Relaxed point defects in ScVO4 (I41/a)

Each is one defect in a periodic cell, named by the atoms that it adds and removes. Nearby atoms may have rearranged, and its site needn't be the most stable one. Unless it was free, the lattice is the bulk crystal's, which may come from another functional.

Li in place of one V atom (LiO64Sc16V15, charge -2), loosely relaxed in r2SCAN:
96
Lattice="-9.7023 0 0 0 -9.7023 0 -4.8512 -4.8512 10.6206" pbc="T T T"
O -8.454 -0.462 0.413
O -3.625 -0.386 0.43
O -1.194 -6.893 0.491
O -6.079 -6.813 0.458
O -8.609 -5.291 0.487
O -3.792 -5.267 0.493
O -5.901 -1.997 0.482
O -1.053 -2.001 0.499
Sc -9.672 -8.533 1.322
V -2.453 -6.022 1.322
Sc -9.658 -3.615 1.325
V -7.223 -1.27 1.319
V -2.357 -1.198 1.315
Sc -4.865 -8.482 1.354
V -7.343 -6.066 1.369
Sc -4.787 -3.598 1.378
O -6.45 -4.79 2.142
O -6.471 -9.679 2.205
O -1.652 -9.593 2.174
O -1.601 -4.778 2.18
O -8.01 -2.562 2.166
O -8.1 -7.366 2.265
O -3.211 -7.255 2.269
O -3.165 -2.42 2.254
O -8.921 -9.766 3.006
O -4.055 -9.617 3.087
O -5.641 -7.362 3.09
O -8.853 -4.878 3.116
O -4.01 -4.74 3.099
O -5.614 -2.514 3.1
O -10.48 -7.406 3.236
O -10.414 -2.427 3.179
V -4.846 -10.908 3.947
V -4.801 -6.082 3.916
Sc -7.368 -8.618 4.05
Sc -2.472 -8.475 4.05
V -9.62 -6.142 4.042
Sc -7.243 -3.715 4.01
Sc -2.366 -3.595 3.996
V -9.658 -10.838 4.142
O -6.153 -10.215 4.798
O -11.097 -10.132 4.808
O -6.05 -5.336 4.826
O -3.603 -11.699 4.866
O -3.562 -6.813 4.854
O -10.892 -5.367 4.92
O -8.483 -2.278 4.906
O -8.444 -6.982 4.979
O -8.517 -9.605 5.495
O -3.807 -9.286 5.722
O -3.511 -4.398 5.748
O -11.004 -2.829 5.738
O -6.098 -7.771 5.815
O -8.345 -4.555 5.782
O -6.119 -2.915 5.764
O -11.2 -7.896 6.058
Sc -7.405 -10.931 6.529
V -9.631 -3.595 6.513
Sc -12.266 -10.832 6.594
Li -9.399 -8.413 6.627
V -4.823 -3.669 6.622
Sc -12.049 -6.012 6.703
V -4.912 -8.511 6.801
Sc -7.238 -6.131 6.755
O -11.25 -8.954 7.081
O -8.975 -12.055 7.515
O -4.12 -12.074 7.524
O -5.823 -9.839 7.491
O -3.859 -7.252 7.549
O -5.552 -4.959 7.506
O -10.391 -4.774 7.491
O -8.59 -7.195 7.795
O -13.144 -9.766 8.34
O -8.316 -9.752 8.342
O -11.373 -11.872 8.413
O -6.202 -7.306 8.391
O -12.862 -4.789 8.392
O -6.542 -12.099 8.491
O -11.283 -6.903 8.501
O -7.961 -4.806 8.467
V -12.111 -8.402 8.967
V -7.42 -8.438 9.102
V -12.092 -13.226 9.28
Sc -4.936 -10.88 9.278
Sc -9.566 -6.073 9.25
Sc -4.719 -6.096 9.282
V -7.229 -13.33 9.443
Sc -9.678 -10.987 9.372
O -10.893 -9.255 9.811
O -10.823 -14.032 10.137
O -6.201 -9.307 10.059
O -13.306 -7.759 10.1
O -5.895 -14.168 10.2
O -13.393 -12.534 10.197
O -8.557 -12.513 10.283
O -8.427 -7.688 10.28

Li in place of one V atom (LiO64Sc16V15), loosely relaxed in r2SCAN:
96
Lattice="-9.7023 0 0 0 -9.7023 0 -4.8512 -4.8512 10.6206" pbc="T T T"
O -6.017 -6.851 0.444
O -6.006 -2 0.444
O -1.166 -1.99 0.399
O -1.173 -6.792 0.455
O -8.492 -5.251 0.504
O -3.628 -5.239 0.484
O -8.632 -0.396 0.517
O -3.747 -0.425 0.477
Sc -4.874 -8.485 1.349
Sc -9.742 -8.429 1.33
Sc -9.68 -3.607 1.326
Sc -4.82 -3.599 1.326
V -7.321 -1.233 1.304
V -2.396 -1.138 1.302
V -7.268 -6.091 1.382
V -2.375 -6 1.401
O -6.547 -9.697 2.218
O -1.665 -9.552 2.181
O -8.078 -7.401 2.192
O -3.285 -7.234 2.247
O -6.408 -4.834 2.243
O -1.6 -4.672 2.209
O -8.043 -2.515 2.204
O -3.178 -2.406 2.179
O -5.708 -7.346 3.028
O -10.523 -7.179 3.021
O -4.137 -9.587 3.116
O -4.012 -4.674 3.102
O -5.616 -2.482 3.107
O -10.454 -2.346 3.13
O -8.868 -4.911 3.182
O -8.946 -9.636 3.344
V -4.897 -5.994 3.829
V -4.88 -10.886 3.987
Sc -7.215 -8.492 3.961
Sc -2.499 -8.33 4.014
Sc -7.263 -3.661 3.98
Sc -2.417 -3.494 3.981
V -9.775 -6.07 4.124
V -9.718 -10.921 4.208
O -6.136 -5.303 4.816
O -8.368 -11.817 4.911
O -3.563 -11.596 4.855
O -6.185 -10.164 4.883
O -11.036 -9.933 4.896
O -3.782 -6.729 4.852
O -10.895 -4.936 4.899
O -8.512 -7.015 4.958
Li -9.806 -8.442 5.322
O -11.146 -7.316 5.452
O -10.861 -12.296 5.737
O -6.155 -7.753 5.733
O -3.627 -9.171 5.776
O -8.377 -4.528 5.752
O -3.552 -4.32 5.806
O -6.017 -2.91 5.78
O -8.553 -9.613 6.059
V -9.689 -3.668 6.536
Sc -12.095 -10.78 6.613
Sc -12.101 -6.045 6.571
Sc -7.15 -6.047 6.556
Sc -7.196 -11.056 6.723
V -4.892 -8.461 6.693
V -4.784 -3.615 6.753
O -9.45 -8.951 7.021
O -3.989 -11.985 7.546
O -5.588 -9.81 7.535
O -5.639 -4.958 7.541
O -10.479 -4.855 7.5
O -8.814 -12.299 7.563
O -10.323 -9.932 7.561
O -4.094 -7.18 7.557
O -6.661 -7.37 8.249
O -6.383 -12.185 8.407
O -11.311 -12.027 8.44
O -12.832 -9.674 8.424
O -11.198 -7.207 8.364
O -8.073 -5.124 8.42
O -12.947 -4.829 8.445
O -7.918 -9.978 8.587
V -7.322 -13.432 9.204
V -12.143 -13.261 9.305
Sc -4.819 -10.872 9.303
V -7.277 -8.568 9.324
V -12.024 -8.423 9.297
Sc -4.844 -6.049 9.307
Sc -9.658 -10.942 9.352
Sc -9.774 -5.982 9.395
O -8.52 -12.618 10.148
O -8.598 -7.704 10.058
O -10.922 -14.115 10.219
O -6.082 -14.137 10.179
O -13.43 -12.51 10.189
O -10.807 -9.267 10.19
O -5.883 -9.207 10.177
O -13.303 -7.621 10.182

Li in place of one V atom (LiO64Sc16V15, charge +2), loosely relaxed in r2SCAN:
96
Lattice="-9.7023 0 0 0 -9.7023 0 -4.8512 -4.8512 10.6206" pbc="T T T"
O -8.492 -5.248 0.389
O -1.202 -2.028 0.373
O -1.09 -6.856 0.507
O -5.966 -6.83 0.511
O -3.641 -5.269 0.516
O -6.041 -1.997 0.514
O -8.608 -0.416 0.499
O -3.725 -0.442 0.504
V -7.265 -6.025 1.335
Sc -9.698 -3.638 1.313
Sc -4.844 -3.635 1.317
V -2.427 -1.25 1.326
Sc -9.699 -8.487 1.389
Sc -4.848 -8.49 1.362
V -2.386 -6.102 1.374
V -7.308 -1.173 1.362
O -1.617 -9.707 2.218
O -6.521 -9.587 2.207
O -3.184 -7.385 2.219
O -8.085 -7.262 2.234
O -6.494 -4.722 2.178
O -3.197 -2.551 2.173
O -1.571 -4.902 2.32
O -8.118 -2.371 2.313
O -4.12 -9.696 3.114
O -5.59 -7.29 3.113
O -4.061 -4.809 3.135
O -8.876 -4.744 3.089
O -10.519 -2.53 3.071
O -5.631 -2.457 3.141
O -8.896 -9.545 3.255
O -10.505 -7.427 3.267
V -9.694 -10.963 3.934
V -9.702 -6.012 3.947
Sc -2.547 -8.553 3.974
Sc -7.162 -8.429 3.968
Sc -2.423 -3.661 3.989
Sc -7.272 -3.606 3.992
V -4.895 -10.92 4.07
V -4.809 -6.053 4.05
O -10.948 -10.14 4.816
Li -9.708 -8.461 4.847
O -8.487 -11.673 4.925
O -3.562 -11.732 4.869
O -6.211 -10.129 4.893
O -8.479 -6.86 4.864
O -3.52 -6.85 4.897
O -10.92 -5.321 4.937
O -6.135 -5.253 4.865
O -3.682 -9.336 5.717
O -6.057 -7.667 5.727
O -8.41 -4.41 5.763
O -3.619 -4.443 5.787
O -10.991 -2.868 5.763
O -6.075 -2.835 5.788
O -8.355 -9.224 6.013
O -11.154 -7.826 5.978
Sc -12.192 -10.959 6.558
Sc -7.201 -6.013 6.562
V -9.7 -3.637 6.633
Sc -7.277 -10.938 6.745
V -4.861 -8.493 6.676
Sc -12.132 -6.049 6.742
V -4.846 -3.639 6.698
O -10.513 -8.743 6.873
O -9.067 -8.369 6.908
O -8.923 -12.101 7.565
O -4.016 -12.058 7.552
O -5.618 -9.771 7.568
O -4.09 -7.22 7.57
O -10.476 -4.878 7.559
O -5.67 -4.927 7.551
O -12.748 -9.656 8.297
O -6.695 -7.341 8.273
O -6.446 -12.129 8.43
O -11.308 -11.937 8.412
O -8.085 -5.033 8.413
O -12.947 -4.855 8.429
O -11.309 -7.08 8.525
O -8.067 -9.909 8.55
V -12.13 -13.25 9.246
V -7.264 -13.426 9.253
Sc -4.837 -10.892 9.33
V -7.322 -8.548 9.326
V -12.075 -8.432 9.308
Sc -4.843 -6.072 9.335
Sc -9.62 -11.026 9.445
Sc -9.774 -5.955 9.439
O -10.776 -9.283 10.079
O -8.627 -7.695 10.088
O -10.91 -14.056 10.195
O -6.024 -14.144 10.189
O -8.483 -12.616 10.204
O -13.364 -12.53 10.19
O -5.986 -9.278 10.211
O -13.381 -7.687 10.214

Li in place of one V atom (LiO64Sc16V15, charge +4, atomic moments summing to 1.7 μB), loosely relaxed in r2SCAN:
96
Lattice="-9.7023 0 0 0 -9.7023 0 -4.8512 -4.8512 10.6206" pbc="T T T"
O -3.532 -5.115 0.346
O -8.492 -5.281 0.412
O -1.117 -2.101 0.356
O -3.622 -0.334 0.392
O -1.071 -6.852 0.492
O -5.965 -6.824 0.493
O -6.009 -1.968 0.481
O -8.491 -0.44 0.47
V -2.477 -1.394 1.15
Sc -9.62 -8.493 1.316
Sc -4.82 -8.491 1.342
V -7.261 -6.061 1.344
V -2.374 -6.099 1.313
Sc -9.607 -3.694 1.348
Sc -4.849 -3.617 1.337
V -7.251 -1.222 1.403
O -1.492 -9.878 2.144
O -6.448 -9.612 2.203
O -3.204 -7.298 2.244
O -1.587 -4.864 2.212
O -6.463 -4.763 2.175
O -3.15 -2.516 2.23
O -8.055 -7.302 2.256
O -8.07 -2.465 2.324
O -4.032 -9.688 3.067
O -8.856 -9.573 3.083
O -5.593 -7.334 3.114
O -8.871 -4.891 3.098
O -4.034 -4.811 3.092
O -5.619 -2.468 3.081
O -10.518 -7.454 3.184
O -10.423 -2.614 3.155
V -10.164 -10.66 3.483
Sc -7.199 -8.464 3.916
Sc -7.223 -3.706 3.887
V -4.866 -10.906 3.996
Sc -2.599 -8.445 3.995
V -9.696 -6.157 3.982
V -4.811 -6.061 3.988
Sc -2.404 -3.728 4.03
O -11.222 -10.151 4.679
O -6.127 -5.287 4.817
O -3.645 -11.789 4.871
O -6.182 -10.172 4.855
O -10.965 -5.451 4.911
O -8.544 -6.989 5.008
O -3.612 -6.862 4.956
O -8.773 -11.043 5.061
O -8.453 -4.253 5.649
O -8.555 -9.905 5.702
O -3.747 -9.326 5.699
O -6.225 -7.724 5.786
O -3.56 -4.466 5.766
O -10.976 -2.86 5.759
O -6.164 -2.909 5.772
O -11.153 -8.016 6.003
Sc -12.251 -10.944 6.53
Li -9.21 -8.211 6.479
Sc -7.247 -5.874 6.546
V -4.929 -8.483 6.646
V -4.838 -3.668 6.623
Sc -12.141 -6.048 6.747
V -9.704 -3.595 6.656
Sc -7.117 -11.042 6.812
O -10.951 -9.061 6.814
O -4.071 -12.087 7.517
O -8.917 -12.03 7.539
O -10.415 -4.945 7.494
O -5.588 -4.945 7.52
O -5.65 -9.757 7.566
O -4.185 -7.25 7.615
O -8.428 -7.118 7.795
O -7.075 -7.36 8.301
O -11.315 -11.977 8.362
O -8.262 -9.766 8.394
O -12.802 -9.727 8.355
O -12.867 -4.884 8.415
O -8.017 -4.737 8.391
O -6.43 -12.063 8.518
O -11.286 -7.138 8.459
V -12.068 -13.283 9.253
Sc -4.736 -10.915 9.279
V -12.06 -8.457 9.287
Sc -9.673 -5.988 9.324
V -7.217 -13.332 9.401
Sc -9.672 -11.04 9.394
Sc -4.708 -6.023 9.378
V -7.485 -8.741 9.522
O -10.794 -14.039 10.134
O -10.749 -9.268 10.07
O -5.972 -9.286 10.079
O -5.917 -14.156 10.199
O -13.312 -12.545 10.189
O -13.326 -7.723 10.228
O -8.454 -12.464 10.302
O -8.511 -7.557 10.371

Li in place of one V atom (LiO64Sc16V15, charge -3, atomic moments summing to 0.8 μB), loosely relaxed in r2SCAN:
96
Lattice="-9.7023 0 0 0 -9.7023 0 -4.8512 -4.8512 10.6206" pbc="T T T"
O -6.072 -6.87 0.433
O -1.231 -6.858 0.415
O -5.976 -2.022 0.44
O -8.465 -0.411 0.433
O -3.632 -0.414 0.435
O -8.626 -5.275 0.49
O -3.786 -5.293 0.454
O -1.089 -1.974 0.524
Sc -9.705 -8.487 1.293
Sc -4.853 -8.502 1.337
V -7.347 -6.11 1.333
V -2.467 -6.012 1.304
V -7.254 -1.274 1.333
Sc -9.728 -3.633 1.383
Sc -4.852 -3.644 1.356
V -2.375 -1.171 1.361
O -1.679 -4.716 2.146
O -6.461 -9.729 2.237
O -1.653 -9.546 2.192
O -8.06 -7.419 2.194
O -3.24 -7.258 2.225
O -6.498 -4.872 2.208
O -8.057 -2.567 2.169
O -3.232 -2.408 2.24
O -8.931 -9.725 3.029
O -10.479 -7.256 3.022
O -4.05 -9.601 3.088
O -5.667 -7.388 3.088
O -4.062 -4.738 3.085
O -5.674 -2.532 3.078
O -8.959 -4.925 3.194
O -10.466 -2.369 3.19
V -4.857 -10.916 3.889
V -4.882 -6.062 3.893
Sc -7.33 -3.752 4.003
Sc -2.404 -3.542 3.989
Sc -7.346 -8.606 4.06
Sc -2.379 -8.366 4.057
V -9.657 -10.799 4.165
V -9.768 -6.193 4.171
O -3.627 -11.659 4.843
O -6.083 -10.188 4.838
O -3.653 -6.791 4.843
O -6.105 -5.33 4.84
O -11.061 -10.05 4.856
O -8.395 -6.964 4.908
O -10.95 -5.043 4.871
O -8.487 -2.248 4.889
O -8.497 -9.584 5.535
O -10.945 -7.408 5.522
O -3.618 -9.217 5.782
O -6.12 -7.762 5.784
O -8.387 -4.558 5.798
O -3.578 -4.369 5.762
O -6.148 -2.908 5.757
O -11.034 -2.747 5.788
Sc -7.38 -10.924 6.545
Li -9.629 -8.364 6.535
Sc -12.043 -6.058 6.537
V -9.704 -3.652 6.521
Sc -12.187 -10.902 6.617
V -4.861 -3.633 6.646
V -4.856 -8.461 6.712
Sc -7.285 -6.163 6.744
O -8.971 -12.132 7.496
O -4.116 -12.027 7.519
O -10.611 -9.872 7.545
O -5.654 -9.787 7.517
O -3.944 -7.205 7.523
O -10.423 -4.883 7.482
O -5.593 -4.925 7.528
O -8.643 -7.255 7.744
O -6.521 -12.088 8.436
O -12.855 -9.75 8.403
O -8.139 -9.837 8.372
O -11.259 -7.191 8.381
O -6.277 -7.241 8.415
O -12.87 -4.88 8.434
O -11.397 -12.135 8.462
O -7.997 -4.858 8.465
V -7.396 -8.446 9.12
V -12.086 -8.432 9.245
Sc -9.58 -6.129 9.215
Sc -9.762 -10.939 9.26
Sc -4.909 -10.881 9.288
Sc -4.795 -6.057 9.277
V -12.125 -13.366 9.389
V -7.261 -13.317 9.377
O -6.132 -9.257 10.077
O -10.801 -14.156 10.195
O -5.947 -14.144 10.191
O -13.447 -12.52 10.196
O -8.586 -12.532 10.197
O -10.879 -9.259 10.163
O -13.364 -7.705 10.16
O -8.473 -7.725 10.252

Li in place of one V atom (LiO64Sc16V15, charge -1, atomic moments summing to 0.9 μB), loosely relaxed in r2SCAN:
96
Lattice="-9.7023 0 0 0 -9.7023 0 -4.8512 -4.8512 10.6206" pbc="T T T"
O -8.462 -0.443 0.412
O -3.628 -0.392 0.421
O -1.193 -6.876 0.484
O -6.076 -6.816 0.453
O -8.619 -5.272 0.471
O -3.781 -5.268 0.486
O -5.927 -1.993 0.485
O -1.073 -1.99 0.501
Sc -9.677 -8.527 1.32
Sc -4.874 -8.489 1.337
V -7.355 -6.071 1.35
V -2.458 -6.034 1.324
V -7.244 -1.266 1.331
V -2.383 -1.213 1.322
Sc -9.688 -3.614 1.359
Sc -4.816 -3.618 1.363
O -6.479 -4.807 2.141
O -6.477 -9.678 2.208
O -1.655 -9.601 2.167
O -3.219 -7.29 2.244
O -1.61 -4.796 2.201
O -8.026 -2.557 2.182
O -3.187 -2.457 2.241
O -8.099 -7.356 2.271
O -8.921 -9.766 2.999
O -4.062 -9.662 3.049
O -5.625 -7.38 3.121
O -8.875 -4.879 3.132
O -4.029 -4.788 3.101
O -5.632 -2.541 3.1
O -10.496 -7.415 3.237
O -10.435 -2.436 3.175
V -4.854 -10.941 3.932
Sc -2.501 -8.535 3.949
Sc -7.351 -8.624 4.03
V -9.636 -6.151 4.047
V -4.787 -6.111 3.959
Sc -7.257 -3.733 4.009
Sc -2.373 -3.624 3.978
V -9.648 -10.848 4.13
O -3.607 -11.736 4.848
O -6.13 -10.223 4.802
O -11.084 -10.137 4.806
O -6.052 -5.353 4.845
O -3.509 -6.852 4.869
O -10.902 -5.398 4.949
O -8.498 -2.297 4.91
O -8.487 -7.018 5.007
O -8.493 -9.63 5.479
O -3.76 -9.311 5.703
O -3.538 -4.412 5.748
O -11.021 -2.857 5.742
O -6.082 -7.773 5.814
O -8.354 -4.568 5.788
O -6.125 -2.918 5.766
O -11.214 -7.965 6.121
Sc -7.386 -10.936 6.542
Li -9.201 -8.344 6.547
V -9.624 -3.596 6.517
Sc -12.264 -10.938 6.55
V -4.834 -3.657 6.629
Sc -12.089 -5.928 6.742
V -4.866 -8.508 6.767
Sc -7.231 -6.115 6.767
O -11.165 -8.927 7.042
O -8.972 -12.051 7.511
O -4.111 -12.048 7.512
O -5.772 -9.812 7.497
O -5.559 -4.935 7.523
O -10.399 -4.769 7.504
O -3.869 -7.231 7.552
O -8.611 -7.158 7.79
O -13.043 -9.707 8.297
O -8.312 -9.729 8.316
O -11.364 -11.857 8.403
O -6.231 -7.263 8.415
O -12.877 -4.754 8.393
O -6.528 -12.062 8.476
O -11.308 -6.9 8.519
O -7.96 -4.78 8.459
V -12.127 -8.359 9.071
V -7.417 -8.421 9.114
V -12.084 -13.203 9.287
Sc -4.918 -10.85 9.277
Sc -9.566 -6.052 9.254
Sc -4.754 -6.06 9.298
V -7.223 -13.302 9.425
Sc -9.661 -10.975 9.373
O -10.88 -9.23 9.863
O -10.827 -14.03 10.136
O -6.196 -9.294 10.06
O -5.895 -14.14 10.191
O -13.382 -12.505 10.199
O -13.333 -7.739 10.154
O -8.556 -12.511 10.266
O -8.446 -7.687 10.273

Li in place of one V atom (LiO64Sc16V15, charge +1, atomic moments summing to 0.9 μB), loosely relaxed in r2SCAN:
96
Lattice="-9.7023 0 0 0 -9.7023 0 -4.8512 -4.8512 10.6206" pbc="T T T"
O -5.994 -6.831 0.444
O -1.173 -2 0.382
O -1.135 -6.805 0.49
O -8.495 -5.246 0.481
O -3.634 -5.228 0.471
O -6.001 -1.981 0.459
O -8.633 -0.395 0.528
O -3.734 -0.409 0.479
Sc -4.853 -8.469 1.334
Sc -9.677 -3.605 1.31
Sc -4.822 -3.587 1.316
V -7.309 -1.209 1.314
V -2.396 -1.153 1.3
Sc -9.722 -8.433 1.357
V -7.251 -6.057 1.36
V -2.38 -6.005 1.377
O -6.536 -9.656 2.211
O -1.648 -9.584 2.194
O -8.058 -7.352 2.203
O -3.227 -7.256 2.245
O -6.425 -4.792 2.23
O -1.59 -4.717 2.224
O -8.043 -2.472 2.229
O -3.17 -2.422 2.179
O -5.653 -7.306 3.028
O -4.14 -9.598 3.132
O -8.859 -4.838 3.138
O -4.016 -4.691 3.101
O -5.607 -2.46 3.114
O -10.452 -2.393 3.105
O -10.47 -7.255 3.154
O -8.937 -9.595 3.376
Sc -7.157 -8.454 3.929
V -4.858 -5.992 3.881
V -4.884 -10.884 4.021
Sc -2.53 -8.402 4.014
Sc -7.239 -3.616 3.982
Sc -2.415 -3.546 3.978
V -9.685 -6.015 4.083
V -9.72 -10.943 4.154
O -6.116 -5.276 4.83
O -8.389 -11.774 4.925
O -3.568 -11.637 4.867
O -6.208 -10.148 4.889
O -11.04 -10.008 4.882
O -3.699 -6.752 4.858
O -10.953 -5.13 4.891
Li -9.732 -8.463 5.003
O -8.465 -6.976 4.954
O -11.15 -7.496 5.615
O -6.123 -7.731 5.724
O -8.419 -4.513 5.727
O -10.881 -2.699 5.712
O -3.647 -9.218 5.772
O -3.555 -4.351 5.804
O -6.048 -2.883 5.78
O -8.623 -9.518 6.087
Sc -12.128 -10.841 6.607
Sc -7.155 -6.034 6.553
V -9.686 -3.658 6.58
Sc -7.222 -11.022 6.733
V -4.894 -8.479 6.697
Sc -12.12 -6.065 6.653
V -4.8 -3.624 6.722
O -9.564 -8.896 6.963
O -10.38 -9.877 7.537
O -5.613 -9.812 7.537
O -10.486 -4.867 7.514
O -5.634 -4.944 7.543
O -8.837 -12.241 7.57
O -4.005 -12.024 7.554
O -4.097 -7.204 7.573
O -6.679 -7.355 8.244
O -6.418 -12.153 8.419
O -11.312 -12.021 8.416
O -12.857 -9.696 8.412
O -11.212 -7.203 8.381
O -8.076 -5.081 8.408
O -12.933 -4.863 8.46
O -7.976 -9.909 8.552
V -7.312 -13.418 9.228
V -12.14 -13.265 9.29
Sc -4.823 -10.878 9.315
V -7.289 -8.543 9.329
V -12.046 -8.441 9.283
Sc -4.838 -6.045 9.322
Sc -9.662 -10.939 9.353
Sc -9.776 -5.971 9.402
O -8.607 -7.68 10.069
O -10.913 -14.092 10.215
O -6.069 -14.129 10.185
O -8.515 -12.592 10.165
O -13.407 -12.519 10.191
O -10.82 -9.262 10.178
O -5.909 -9.226 10.177
O -13.302 -7.629 10.191

Li in place of one V atom (LiO64Sc16V15, charge +3, atomic moments summing to 0.8 μB), loosely relaxed in r2SCAN:
96
Lattice="-9.7023 0 0 0 -9.7023 0 -4.8512 -4.8512 10.6206" pbc="T T T"
O -3.561 -5.138 0.329
O -8.545 -5.294 0.43
O -1.12 -2.069 0.385
O -8.463 -0.432 0.428
O -3.59 -0.355 0.411
O -1.098 -6.854 0.481
O -5.984 -6.817 0.494
O -6 -1.958 0.501
Sc -9.631 -8.504 1.333
Sc -4.822 -8.49 1.35
V -7.291 -6.061 1.345
V -2.39 -6.091 1.306
Sc -9.637 -3.681 1.331
Sc -4.845 -3.613 1.337
V -2.401 -1.293 1.261
V -7.254 -1.216 1.398
O -1.472 -9.854 2.243
O -6.433 -9.627 2.224
O -3.185 -7.309 2.232
O -1.595 -4.853 2.2
O -6.481 -4.756 2.152
O -3.144 -2.509 2.219
O -8.046 -7.308 2.274
O -8.079 -2.472 2.295
O -3.994 -9.677 3.036
O -8.851 -9.597 2.997
O -5.581 -7.35 3.131
O -8.877 -4.884 3.103
O -4.041 -4.839 3.074
O -5.616 -2.501 3.076
O -10.498 -7.439 3.194
O -10.417 -2.605 3.18
V -9.957 -10.75 3.718
V -4.82 -10.923 3.941
Sc -7.222 -3.694 3.884
Sc -7.235 -8.537 3.966
Sc -2.535 -8.481 3.975
V -9.68 -6.149 4.004
V -4.804 -6.085 4
Sc -2.42 -3.725 4.008
O -11.137 -10.127 4.748
O -6.065 -10.187 4.84
O -6.134 -5.288 4.803
O -3.612 -11.78 4.85
O -3.565 -6.872 4.936
O -10.961 -5.439 4.917
O -8.632 -11.106 5.029
O -8.54 -6.982 5.031
O -8.394 -9.76 5.538
O -8.456 -4.247 5.643
O -3.711 -9.318 5.697
O -3.593 -4.468 5.744
O -6.179 -7.713 5.777
O -11.018 -2.877 5.761
O -6.173 -2.917 5.774
O -11.164 -8.008 6.083
Sc -12.257 -10.951 6.535
Sc -7.254 -5.883 6.528
V -4.908 -8.501 6.644
Li -9.164 -8.406 6.593
V -4.859 -3.676 6.628
V -9.718 -3.586 6.638
Sc -7.193 -11.021 6.746
Sc -12.134 -6.023 6.743
O -11.051 -9.014 6.95
O -4.095 -12.087 7.504
O -8.957 -12.025 7.542
O -5.699 -9.753 7.537
O -5.601 -4.966 7.523
O -10.412 -4.92 7.496
O -4.155 -7.262 7.621
O -8.449 -7.102 7.771
O -12.881 -9.751 8.339
O -7.095 -7.35 8.283
O -11.345 -11.969 8.374
O -8.323 -9.757 8.355
O -12.889 -4.847 8.398
O -8.013 -4.735 8.4
O -6.468 -12.057 8.498
O -11.305 -7.043 8.492
V -12.083 -8.441 9.208
V -12.083 -13.277 9.271
Sc -4.776 -10.903 9.267
Sc -9.662 -5.979 9.333
V -7.22 -13.324 9.404
Sc -9.695 -11.046 9.393
Sc -4.717 -6.022 9.378
V -7.529 -8.735 9.488
O -10.809 -9.262 10.015
O -10.792 -14.034 10.137
O -6.009 -9.266 10.071
O -5.913 -14.147 10.208
O -13.33 -12.531 10.194
O -13.324 -7.742 10.203
O -8.479 -12.477 10.294
O -8.588 -7.621 10.309
